Relaxed structures from a DFT study of interstitial H near the interface of amorphous Al2O3 on amorphous InGaZn4O7

They can include metastable forms and reference structures, such as a clean host or a free molecule. Learned potentials proposed many of the starting structures, and made any amorphous part.

A periodic cell (Al52Ga11HIn11O155Zn44, charge +1), relaxed in HSE06:
274
Lattice="11 0 0 0 11 0 0 0 25.5228" pbc="T T T"
Al 3.624 1.345 0.027
Zn 3.575 4.386 0.036
Zn 0.564 1.348 0.165
O 5.523 3.891 0.163
O 8.562 7.76 0.167
Al 10.693 4.591 0.325
Zn 2.255 6.959 0.335
Zn 10.521 7.906 0.414
Zn 5.095 8.635 0.365
Ga 6.644 0.497 0.498
O 7.002 9.728 0.568
In 7.576 5.829 0.66
O 3.203 8.835 0.759
Zn 8.62 2.303 1.396
O 3.002 5.612 1.42
O 6.017 7.204 1.419
O 3.965 1.864 1.683
O 10.439 1.564 1.809
O 6.874 1.362 2.101
O 7.777 3.985 2.053
O 10.875 4.481 2.109
O 0.871 7.603 2.095
In 7.749 8.454 2.106
In 5.731 3.199 2.253
Zn 4.466 6.525 2.371
Zn 1.369 5.703 2.561
O 8.667 6.593 2.554
Zn 2.372 8.895 2.587
Zn 10.689 10.904 2.761
Ga 3.066 0.968 3.035
O 9.537 9.357 2.954
O 1.678 10.689 3.026
Zn 0.339 2.799 3.148
O 4.88 4.876 3.298
Zn 10.493 7.69 3.525
In 8.945 4.824 3.629
O 3.798 7.918 3.614
O 6.965 9.585 3.635
O 4.397 0.018 3.848
O 2.183 2.443 3.798
Zn 6.311 0.648 3.854
O 5.55 2.546 4.354
O 1.962 5.46 4.442
Zn 5.294 8.943 4.427
In 3.453 3.859 4.615
Ga 8.644 10.002 4.6
O 10.219 3.409 4.682
O 10.276 0.164 4.772
Zn 5.772 5.709 4.821
O 0.936 8.402 4.865
O 9.963 6.326 5.027
Zn 2.612 7.308 5.064
Zn 1.063 10.359 5.056
O 7.591 5.008 5.278
O 7.672 0.419 5.362
O 6.357 7.361 5.549
Zn 4.24 0.452 5.734
In 0.39 4.836 5.734
O 8.922 8.642 5.819
Zn 9.409 1.523 5.944
Ga 8.136 6.855 5.897
O 4.642 4.641 6.078
O 2.376 0.195 6.211
In 6.443 3.219 6.179
O 5.086 9.726 6.198
In 10.765 7.961 6.579
O 1.788 3.567 6.687
O 3.233 7.702 6.849
Zn 6.619 10.804 6.908
O 5.354 1.456 7.014
Zn 1.49 1.649 7.017
O 8.189 2.461 7.151
Zn 5.278 8.089 7.189
O 0.55 6.16 7.42
Zn 2.743 9.569 7.442
O 10.689 1.439 7.622
O 8.708 6.877 7.733
O 0.76 9.358 7.657
Zn 4.679 5.124 7.962
O 6.249 4.046 8.195
Zn 2.295 6.795 8.254
Ga 1.966 3.825 8.53
O 5.601 6.766 8.534
O 6.779 9.73 8.494
Zn 4.226 1.172 8.571
Zn 9.703 2.856 8.556
Zn 0.035 10.809 8.671
Zn 6.999 2.369 8.796
Zn 7.31 5.624 8.819
O 2.56 2.121 8.934
Zn 10.241 5.728 8.947
O 3.827 10.289 8.907
O 3.119 5.104 9.125
In 8.299 8.506 9.073
O 0.39 4.005 9.425
O 8.786 4.468 9.37
O 9.482 10.09 9.721
O 5.669 1.445 9.931
O 2.423 7.669 9.917
O 8.567 2.038 10.093
Zn 5.693 10.262 10.113
O 10.489 7.078 10.316
O 1.164 10.953 10.298
O 7.545 7.116 10.411
Zn 5.533 7.286 10.394
In 2.845 9.594 10.657
Ga 8.543 0.355 10.807
In 2.136 1.684 10.988
Ga 8.427 3.669 11.118
Ga 1.122 7.237 11.105
Zn 3.474 5.137 11.205
O 4.767 8.848 11.244
Ga 5.38 2.494 11.383
O 6.614 3.874 11.417
Zn 0.382 4.412 11.368
Zn 10.76 9.896 11.382
O 7.109 10.503 11.45
O 3.693 3.208 11.614
O 3.568 0.324 11.723
Zn 8.99 6.965 11.717
O 9.585 4.914 11.885
O 4.963 6.142 11.961
O 1.718 5.742 12.092
O 1.211 8.8 12.064
O 9.77 0.354 12.168
O 0.686 2.65 12.153
O 9.408 8.641 12.686
Zn 6.507 5.323 12.785
O 8.462 2.59 12.93
Zn 4.769 7.871 12.976
Zn 7.773 9.639 13.037
Ga 10.17 1.877 13.091
O 5.489 1.74 13.234
Al 4.153 0.484 13.339
O 8.015 6.258 13.63
Zn 0.036 8.581 13.719
Zn 9.69 5.319 13.819
O 3.052 7.542 13.902
Zn 4.348 3.366 13.98
H 2.055 0.824 14.127
O 2.842 1.391 14.094
Zn 1.417 2.936 14.107
Al 2.053 6.084 14.056
O 6.376 8.388 14.098
Ga 7.121 2.418 14.164
O 2.733 4.412 14.229
O 0.286 6.682 14.287
O 4.246 10.003 14.327
O 0.216 1.247 14.419
O 6.236 4.089 14.391
O 10.562 3.795 14.468
O 7.193 10.727 14.61
O 1.267 9.696 14.831
Al 7.615 7.386 14.957
Al 2.871 8.938 14.953
Al 5.807 9.791 15.27
Al 0.318 0.01 15.599
O 7.799 1.915 15.813
O 9.087 7.832 15.836
O 4.325 2.971 15.945
Al 8.098 0.198 16.023
Al 6.049 4.909 16.027
O 4.399 5.53 16.044
O 1.921 6.003 16.024
O 9.679 10.425 15.969
Al 0.284 6.716 16.105
Al 10.772 3.808 16.188
Al 3.013 4.302 16.169
O 6.781 6.5 16.191
O 1.478 3.234 16.281
O 5.308 0.143 16.573
O 3.212 8.432 16.583
O 10.193 5.46 16.686
O 6.449 8.957 16.706
O 7.462 4.239 16.97
Al 9.746 8.961 16.98
O 0.86 0.548 17.093
Al 4.781 1.752 17.097
O 0.373 8.227 17.062
O 9.826 2.919 17.293
Al 3.495 6.403 17.395
Al 7.946 2.578 17.542
Al 1.599 1.99 17.576
Al 8.648 5.377 17.627
O 7.723 0.06 17.763
Al 6.421 7.487 17.788
Al 1.971 8.649 17.842
O 3.095 4.646 17.95
O 3.26 1.514 17.981
Al 6.087 10.266 18.001
O 6.106 2.435 18.128
O 5.022 6.553 18.402
O 7.784 6.61 18.553
O 2.421 7.16 18.605
O 9.477 9.442 18.667
O 2.245 10.029 18.852
O 1.069 2.941 18.952
O 8.748 1.929 19.116
O 5.946 8.825 19.063
Al 10.18 3.076 19.153
O 9.175 4.593 19.17
O 5.116 0.171 19.337
Al 8.937 0.161 19.253
Al 3.348 0.334 19.285
Al 2.505 4.168 19.522
Al 5.717 3.107 19.702
O 6.438 4.699 20.04
O 3.935 3.09 20.128
O 1.128 5.293 20.067
Al 5.178 5.939 20.054
O 0.728 8.412 20.131
Al 9.999 8.52 20.067
Al 8.145 5.649 20.183
O 10.672 0.266 20.256
Al 2.023 6.951 20.324
Al 1.179 10.146 20.423
O 9.302 7.023 20.468
O 3.566 5.571 20.623
Al 5.038 8.64 20.57
O 7.763 10.796 20.563
O 2.442 0.418 20.798
Al 6.125 0.353 20.897
O 10.524 3.028 20.974
O 3.311 8.326 20.963
O 5.931 2.087 21.13
O 5.859 7.153 21.17
Al 0.555 4.377 21.43
Al 10.755 1.422 21.683
O 9.535 9.199 21.652
O 5.293 9.983 21.654
Al 4.296 2.625 21.854
O 2.169 3.78 22.038
O 8.358 5.567 22.035
O 1.833 6.639 22.129
Al 9.027 7.31 22.195
Al 8.414 10.486 22.231
O 0.943 10.085 22.356
O 9.241 1.124 22.529
Al 3.281 5.333 22.5
Al 2.355 0.322 22.584
Al 2.976 8.064 22.734
O 3.976 1.142 22.762
O 4.716 4.081 22.819
O 1.08 1.619 22.939
O 6.833 0.335 22.964
O 10.772 4.84 22.96
O 7.627 7.951 22.997
O 4.215 6.827 23.142
Al 5.977 7.217 23.073
Al 8.95 4.598 23.344
O 10.435 7.502 23.274
O 7.558 3.387 23.398
Al 10.616 9.316 23.369
Al 5.065 10.557 23.381
Al 7.899 1.666 23.537
O 3.256 9.846 23.473
Al 0.816 6.362 23.644
Al 1.655 3.272 23.763
O 8.96 9.949 23.896
Al 6.046 4.225 24.001
O 2.284 5.096 24.083
O 5.752 8.869 24.082
O 6.538 5.887 24.21
O 1.938 7.871 24.203
Al 7.698 8.889 24.55
O 3.022 2.735 24.752
Al 2.121 9.57 24.992
O 5.051 0.408 25.073
O 0.397 3.174 25.081
O 9.077 4.747 25.124
O 0.301 9.541 25.077
O 8.008 1.472 25.259
O 0.351 6.158 25.415
O 2.18 0.319 25.493

A periodic cell (Al52Ga11HIn11O155Zn44, charge +1), relaxed in HSE06:
274
Lattice="11 0 0 0 11 0 0 0 25.5228" pbc="T T T"
Al 3.627 1.349 0.022
Zn 3.575 4.384 0.038
Zn 0.565 1.347 0.172
O 5.522 3.884 0.159
O 8.57 7.765 0.169
Al 10.697 4.593 0.324
Zn 2.26 6.961 0.335
Zn 10.528 7.908 0.42
Zn 5.098 8.64 0.366
Ga 6.651 0.502 0.495
O 7.011 9.733 0.567
In 7.585 5.834 0.658
O 3.206 8.837 0.759
Zn 8.625 2.311 1.396
O 3.006 5.613 1.42
O 6.024 7.208 1.415
O 3.966 1.872 1.678
O 10.439 1.569 1.813
O 6.879 1.368 2.098
O 7.78 3.993 2.051
O 10.879 4.487 2.104
O 0.87 7.607 2.092
In 7.751 8.457 2.107
In 5.735 3.204 2.252
Zn 4.473 6.528 2.367
Zn 1.37 5.707 2.56
O 8.672 6.598 2.554
Zn 2.37 8.901 2.587
Zn 10.686 10.912 2.769
Ga 3.063 0.974 3.025
O 9.537 9.363 2.958
O 1.675 10.696 3.022
Zn 0.339 2.809 3.15
O 4.893 4.886 3.301
Zn 10.493 7.693 3.527
In 8.943 4.833 3.635
O 3.801 7.921 3.605
O 6.961 9.584 3.639
O 4.4 0.022 3.831
Zn 6.315 0.647 3.845
O 2.187 2.453 3.787
O 5.548 2.546 4.353
O 1.963 5.463 4.441
Zn 5.282 8.955 4.43
In 3.459 3.865 4.603
Ga 8.641 10.002 4.603
O 10.223 3.427 4.676
O 10.272 0.169 4.781
Zn 5.769 5.729 4.837
O 0.944 8.408 4.857
O 9.961 6.336 5.032
Zn 2.619 7.308 5.056
Zn 1.062 10.367 5.061
O 7.587 5.017 5.282
O 7.663 0.414 5.367
O 6.368 7.378 5.564
Zn 4.245 0.496 5.709
In 0.39 4.843 5.738
O 8.933 8.651 5.826
Ga 8.146 6.866 5.91
Zn 9.402 1.494 5.979
O 4.633 4.646 6.074
O 2.384 0.229 6.184
In 6.449 3.228 6.174
O 5.042 9.741 6.193
In 10.78 7.984 6.581
O 1.764 3.564 6.706
O 3.255 7.703 6.832
Zn 6.595 10.802 6.9
O 5.354 1.47 7.01
Zn 1.464 1.639 7.027
O 8.191 2.466 7.153
Zn 5.324 8.116 7.213
O 0.548 6.179 7.417
Zn 2.788 9.585 7.378
O 0.79 9.402 7.621
O 10.678 1.416 7.661
O 8.706 6.889 7.748
Zn 4.663 5.113 7.962
O 6.239 4.042 8.183
Zn 2.318 6.785 8.216
O 6.749 9.654 8.441
Ga 1.943 3.813 8.55
O 5.58 6.752 8.541
Zn 4.216 1.227 8.565
Zn 9.699 2.858 8.568
Zn 0.045 10.781 8.722
Zn 6.995 2.376 8.8
Zn 7.29 5.632 8.815
O 2.509 2.093 8.948
Zn 10.216 5.743 8.93
O 3.839 10.329 8.87
O 3.098 5.103 9.125
In 8.315 8.523 9.109
O 0.367 4.031 9.432
O 8.769 4.481 9.361
O 9.495 10.1 9.758
O 5.667 1.425 9.921
O 2.382 7.711 9.863
O 8.554 2.053 10.099
Zn 5.708 10.27 10.066
O 10.455 7.134 10.288
O 7.528 7.124 10.419
Zn 5.523 7.279 10.397
O 1.13 10.881 10.389
In 2.88 9.623 10.588
Ga 8.574 0.378 10.833
In 2.126 1.662 11.022
Ga 1.103 7.184 11.014
Ga 8.406 3.699 11.112
Zn 3.475 5.086 11.222
O 4.757 8.857 11.221
Ga 5.401 2.473 11.393
O 6.586 3.908 11.368
Zn 0.375 4.389 11.389
O 7.142 10.445 11.376
O 3.697 3.173 11.535
Zn 10.748 9.931 11.575
Zn 8.971 6.957 11.714
O 3.486 0.291 11.812
O 9.583 4.953 11.864
O 4.91 6.167 11.968
O 1.696 5.757 12.075
O 1.296 8.722 12.084
O 9.754 0.436 12.228
O 0.709 2.657 12.165
O 9.393 8.694 12.635
Zn 6.448 5.318 12.778
O 8.453 2.677 12.907
H 1.819 8.429 12.873
Zn 4.698 7.889 12.964
Zn 7.672 9.613 13.003
O 5.621 1.642 13.142
Ga 10.168 1.998 13.141
Al 4.106 0.545 13.412
O 7.985 6.286 13.6
Zn 9.626 5.287 13.818
O 2.884 7.636 13.834
Al 1.986 6.076 14.044
Ga 7.104 2.438 14.12
Zn 4.303 3.26 14.052
O 6.281 8.35 14.097
Zn 1.556 2.725 14.153
O 2.735 4.456 14.241
Zn 10.51 8.529 14.158
O 3.16 1.675 14.257
O 6.187 4.088 14.34
O 0.216 6.665 14.317
O 0.177 1.295 14.448
O 10.539 3.77 14.41
O 4.178 10.009 14.363
O 7.192 10.63 14.624
O 1.126 9.612 14.815
Al 7.516 7.354 14.954
Al 2.785 8.986 14.991
Al 5.754 9.782 15.279
Al 0.358 0.038 15.564
O 9.047 7.972 15.685
O 7.781 1.893 15.771
Al 8.102 0.188 15.99
O 4.373 5.697 16.019
O 1.898 6.016 16.017
O 9.71 10.456 15.979
O 4.586 3.236 16.143
Al 10.759 3.772 16.125
Al 5.919 4.788 16.054
Al 0.281 6.656 16.143
Al 3.003 4.417 16.152
O 6.847 6.392 16.229
O 1.498 3.272 16.267
O 5.323 0.162 16.57
O 10.116 5.437 16.625
O 3.134 8.454 16.601
O 6.364 8.899 16.7
O 7.402 4.163 16.979
Al 9.718 8.986 16.983
O 0.94 0.541 17.056
Al 4.841 1.789 17.119
O 0.302 8.173 17.089
O 9.838 2.885 17.253
Al 3.511 6.465 17.421
Al 1.629 2.009 17.538
Al 7.955 2.536 17.532
Al 8.559 5.346 17.573
O 7.731 0.013 17.733
Al 6.42 7.461 17.806
O 3.088 4.708 17.939
Al 1.903 8.654 17.878
O 3.293 1.544 17.952
Al 6.08 10.249 17.994
O 6.166 2.349 18.205
O 5.025 6.558 18.439
O 7.799 6.61 18.558
O 2.414 7.179 18.621
O 9.469 9.43 18.672
O 1.089 2.943 18.926
O 2.223 10.049 18.852
O 8.783 1.901 19.091
Al 10.196 3.069 19.116
O 9.165 4.572 19.118
O 5.983 8.819 19.078
O 5.096 0.138 19.335
Al 8.937 0.144 19.252
Al 3.337 0.352 19.264
Al 2.516 4.179 19.498
Al 5.743 3.102 19.726
O 6.456 4.699 20.049
O 3.949 3.106 20.112
O 1.141 5.29 20.067
Al 5.192 5.933 20.085
O 0.737 8.42 20.113
Al 10.007 8.508 20.067
Al 8.181 5.632 20.167
O 10.67 0.256 20.256
Al 2.039 6.948 20.337
Al 1.181 10.155 20.427
O 9.335 7.002 20.468
O 3.571 5.578 20.634
Al 5.048 8.642 20.572
O 7.755 10.803 20.558
O 2.444 0.435 20.793
Al 6.111 0.349 20.884
O 10.536 3.026 20.945
O 3.317 8.328 20.967
O 5.914 2.076 21.149
O 5.863 7.157 21.187
Al 0.572 4.362 21.423
O 9.528 9.192 21.643
Al 10.751 1.426 21.671
O 5.297 9.983 21.661
Al 4.268 2.634 21.852
O 2.189 3.766 22.038
O 8.372 5.556 22.026
O 1.837 6.641 22.132
Al 9.031 7.302 22.192
Al 8.412 10.487 22.226
O 0.949 10.08 22.35
O 9.238 1.128 22.518
Al 3.288 5.335 22.509
Al 2.354 0.326 22.582
Al 2.983 8.069 22.739
O 3.967 1.148 22.769
O 4.72 4.086 22.816
O 1.071 1.619 22.933
O 6.839 0.328 22.976
O 10.786 4.823 22.955
O 7.636 7.941 23.005
Al 5.981 7.219 23.084
O 4.217 6.828 23.153
Al 8.958 4.59 23.34
O 10.441 7.498 23.267
O 7.562 3.386 23.395
Al 10.621 9.312 23.368
Al 5.07 10.561 23.384
Al 7.901 1.664 23.537
O 3.259 9.848 23.475
Al 0.821 6.36 23.644
Al 1.651 3.272 23.764
O 8.969 9.95 23.889
Al 6.049 4.222 24
O 2.284 5.096 24.082
O 5.759 8.869 24.084
O 6.543 5.883 24.213
O 1.941 7.873 24.204
Al 7.706 8.892 24.55
O 3.019 2.737 24.75
Al 2.124 9.572 24.992
O 5.055 0.409 25.074
O 0.396 3.172 25.083
O 9.083 4.749 25.118
O 0.305 9.542 25.074
O 8.017 1.476 25.259
O 0.355 6.159 25.412
O 2.183 0.321 25.493

A periodic cell (Al52Ga11HIn11O155Zn44, net moment 1 μB), relaxed in HSE06:
274
Lattice="11 0 0 0 11 0 0 0 25.5228" pbc="T T T"
Al 3.618 1.346 0.029
Zn 3.568 4.39 0.032
Zn 0.557 1.343 0.181
O 5.516 3.883 0.159
O 8.562 7.762 0.161
Al 10.69 4.589 0.324
Zn 2.238 6.977 0.359
Zn 10.518 7.909 0.416
Zn 5.09 8.636 0.36
Ga 6.644 0.499 0.492
O 7.003 9.73 0.56
In 7.577 5.828 0.657
O 3.201 8.843 0.763
Zn 8.621 2.294 1.41
O 2.999 5.614 1.416
O 6.014 7.203 1.41
O 3.96 1.86 1.687
O 10.437 1.556 1.821
O 6.871 1.362 2.097
O 7.776 3.981 2.053
O 10.873 4.48 2.107
O 0.873 7.602 2.085
In 7.75 8.454 2.098
In 5.723 3.197 2.256
Zn 4.465 6.524 2.37
O 8.659 6.588 2.541
Zn 1.367 5.701 2.566
Zn 2.37 8.904 2.606
Zn 10.725 10.898 2.793
O 9.54 9.362 2.935
Ga 3.06 0.963 3.045
O 1.685 10.687 3.035
Zn 0.339 2.797 3.149
O 4.877 4.877 3.299
Zn 10.494 7.698 3.529
In 8.943 4.827 3.63
O 3.8 7.915 3.612
O 6.96 9.582 3.623
O 4.406 0.017 3.84
Zn 6.311 0.645 3.849
O 2.184 2.452 3.789
O 5.549 2.546 4.354
O 1.965 5.462 4.439
Zn 5.293 8.941 4.434
In 3.447 3.859 4.627
Ga 8.64 10.006 4.581
O 10.215 3.399 4.679
O 10.274 0.157 4.779
Zn 5.76 5.715 4.829
O 0.926 8.378 4.855
O 9.968 6.302 5.012
Zn 2.612 7.314 5.069
Zn 1.012 10.322 5.204
O 7.672 0.419 5.35
O 7.585 5.018 5.274
O 6.347 7.367 5.553
Zn 4.262 0.47 5.727
In 0.394 4.829 5.732
O 8.927 8.621 5.759
Zn 9.421 1.538 5.935
Ga 8.123 6.861 5.898
O 4.643 4.64 6.08
O 2.409 0.227 6.205
In 6.449 3.219 6.179
O 5.095 9.741 6.193
In 10.742 7.933 6.583
O 1.808 3.585 6.68
O 3.246 7.729 6.841
Zn 6.634 10.808 6.912
O 5.372 1.46 7.018
Zn 1.524 1.663 7.041
O 8.191 2.457 7.141
Zn 5.324 8.133 7.228
O 0.562 6.162 7.412
Zn 2.767 9.587 7.446
O 0.734 9.472 7.471
O 10.704 1.471 7.599
O 8.738 6.914 7.72
Zn 4.688 5.12 7.968
O 6.261 4.05 8.182
Zn 2.329 6.786 8.23
Ga 1.976 3.834 8.535
O 5.604 6.761 8.533
O 6.779 9.659 8.454
Zn 4.241 1.186 8.582
Zn 9.71 2.862 8.551
Zn 0.041 10.829 8.645
Zn 7.005 2.378 8.801
Zn 7.315 5.637 8.827
O 2.563 2.123 8.911
O 3.846 10.298 8.911
Zn 10.251 5.726 8.95
O 3.121 5.125 9.114
In 8.34 8.521 9.136
O 8.791 4.473 9.343
O 0.399 4.019 9.421
O 9.517 10.131 9.709
O 2.359 7.744 9.847
O 5.699 1.415 9.925
O 8.57 2.049 10.084
Zn 5.708 10.249 10.095
O 1.192 10.964 10.244
O 10.457 7.128 10.265
O 7.547 7.099 10.409
Zn 5.539 7.277 10.398
In 2.863 9.612 10.679
Ga 8.568 0.375 10.823
In 2.155 1.684 11.003
Ga 8.426 3.688 11.108
Ga 1.096 7.265 11.057
Zn 3.476 5.107 11.233
O 4.768 8.839 11.237
Ga 5.407 2.468 11.393
O 6.608 3.893 11.36
Zn 0.407 4.412 11.384
Zn 10.812 10.002 11.416
O 7.179 10.396 11.377
O 3.709 3.186 11.506
Zn 8.99 6.967 11.727
O 3.57 0.327 11.767
O 9.6 4.943 11.847
O 4.95 6.145 11.946
O 1.209 8.808 12.042
O 1.713 5.776 12.051
O 9.784 0.436 12.183
O 0.723 2.67 12.157
O 9.413 8.657 12.657
Zn 6.473 5.3 12.781
H 1.373 0.197 12.939
O 8.466 2.656 12.901
Zn 4.735 7.854 12.979
Zn 7.755 9.593 13.032
O 5.638 1.642 13.14
Ga 10.187 1.987 13.124
Al 4.129 0.54 13.402
O 7.998 6.244 13.617
Zn 0.03 8.582 13.694
Zn 9.667 5.295 13.799
O 3.013 7.546 13.89
Al 2.014 6.082 14.037
Ga 7.118 2.43 14.121
Zn 4.308 3.258 14.074
O 6.339 8.336 14.107
O 3.173 1.669 14.242
Zn 1.559 2.718 14.15
O 2.731 4.442 14.237
O 0.234 6.68 14.243
O 6.184 4.073 14.344
O 4.225 10.001 14.338
O 10.555 3.758 14.4
O 0.169 1.273 14.454
O 7.214 10.643 14.618
O 1.236 9.639 14.857
Al 7.563 7.322 14.975
Al 2.858 8.933 14.952
Al 5.789 9.769 15.255
Al 0.36 0.011 15.579
O 7.797 1.892 15.775
O 9.028 7.836 15.851
Al 8.122 0.184 15.992
O 4.346 5.69 16.018
O 1.831 6.015 15.999
O 9.711 10.428 15.975
Al 10.767 3.79 16.118
Al 5.896 4.782 16.056
Al 0.2 6.715 16.065
O 4.582 3.239 16.155
Al 2.968 4.438 16.151
O 6.806 6.382 16.231
O 1.498 3.264 16.265
O 5.327 0.168 16.559
O 10.108 5.432 16.596
O 3.178 8.422 16.595
O 6.349 8.903 16.702
O 7.396 4.165 16.975
Al 9.725 8.965 16.974
O 0.907 0.552 17.075
Al 4.84 1.786 17.117
O 0.327 8.195 17.073
O 9.849 2.891 17.247
Al 3.501 6.492 17.407
Al 1.62 2.011 17.539
Al 7.963 2.548 17.524
Al 8.548 5.374 17.542
O 7.73 0.007 17.733
Al 6.412 7.459 17.792
Al 1.919 8.654 17.835
O 3.285 1.538 17.946
O 3.068 4.728 17.936
Al 6.075 10.245 17.977
O 6.167 2.347 18.206
O 5.014 6.566 18.438
O 7.774 6.601 18.566
O 2.412 7.197 18.626
O 9.481 9.434 18.671
O 2.213 10.037 18.841
O 1.091 2.95 18.93
O 8.789 1.901 19.081
Al 10.194 3.08 19.101
O 9.162 4.58 19.098
O 5.982 8.823 19.079
Al 8.936 0.141 19.236
Al 3.325 0.34 19.25
O 5.085 0.135 19.322
Al 2.509 4.191 19.491
Al 5.737 3.103 19.72
O 3.942 3.111 20.106
O 6.446 4.696 20.053
O 1.135 5.297 20.073
Al 8.175 5.632 20.149
Al 5.186 5.936 20.076
O 0.729 8.414 20.149
Al 10.003 8.51 20.065
O 10.671 0.255 20.261
Al 2.026 6.961 20.334
Al 1.176 10.149 20.421
O 9.326 7.004 20.462
O 3.568 5.579 20.636
Al 5.044 8.643 20.568
O 7.755 10.812 20.556
O 2.443 0.423 20.786
Al 6.104 0.346 20.856
O 10.526 3.031 20.94
O 3.317 8.332 20.974
O 5.903 2.069 21.142
O 5.855 7.157 21.188
Al 0.567 4.361 21.42
O 9.519 9.191 21.644
Al 10.744 1.429 21.664
O 5.299 9.988 21.655
Al 4.259 2.632 21.844
O 2.185 3.763 22.037
O 8.371 5.551 22.018
O 1.838 6.641 22.135
Al 9.027 7.298 22.186
Al 8.407 10.492 22.223
O 0.946 10.08 22.356
O 9.236 1.131 22.521
Al 3.282 5.334 22.503
Al 2.347 0.323 22.576
Al 2.982 8.065 22.742
O 3.958 1.149 22.765
O 4.713 4.079 22.816
O 1.067 1.621 22.925
O 6.838 0.326 22.988
O 10.783 4.818 22.956
O 7.633 7.933 23.005
Al 5.976 7.214 23.078
O 4.214 6.822 23.157
Al 8.953 4.589 23.336
O 10.438 7.494 23.263
O 7.556 3.382 23.396
Al 10.615 9.31 23.361
Al 5.068 10.566 23.377
Al 7.899 1.662 23.542
O 3.257 9.847 23.475
Al 0.821 6.358 23.646
Al 1.645 3.268 23.763
O 8.963 9.948 23.887
Al 6.042 4.217 23.998
O 2.277 5.09 24.079
O 5.754 8.867 24.078
O 6.538 5.877 24.209
O 1.941 7.869 24.21
Al 7.699 8.891 24.543
O 3.01 2.735 24.757
Al 2.119 9.572 24.991
O 5.047 0.412 25.072
O 0.39 3.167 25.085
O 9.077 4.747 25.116
O 0.299 9.537 25.07
O 8.015 1.474 25.264
O 0.346 6.156 25.412
O 2.173 0.32 25.488
